Relaxed crystal structures

Ba2YVO6 (Amm2), relaxed in r2SCAN:
{"group": "Amm2", "cell": {"a": 7.768, "b": 6.247, "c": 6.383}, "sites": [["Ba", "4c", 0.246, 0, 0], ["Y", "2a", 0, 0, 0.4746], ["V", "2b", 0.5, 0, 0.5369], ["O", "4c", 0.2937, 0, 0.4257], ["O", "4d", 0, 0.2479, 0.2169], ["O", "4e", 0.5, 0.2145, 0.6986]]}

Ra2AcTaO6 (R-3), relaxed in r2SCAN:
{"group": "R-3", "cell": {"a": 6.296, "c": 15.172}, "sites": [["Ra", "6c", 0, 0, 0.2521], ["Ac", "3a", 0, 0, 0], ["Ta", "3b", 0, 0, 0.5], ["O", "18f", 0.2369, 0.3717, 0.0904]]}

Ba2LaNbO6 (C2/m), relaxed in HSE06:
{"group": "I2/m", "cell": {"a": 6.144, "b": 6.081, "c": 8.591, "beta": 90.76}, "sites": [["Ba", "4i", 0.5078, 0, 0.2478], ["La", "2a", 0, 0, 0], ["Nb", "2c", 0, 0, 0.5], ["O", "4i", 0.0724, 0, 0.2742], ["O", "8j", 0.2752, 0.2693, -0.0402]]}
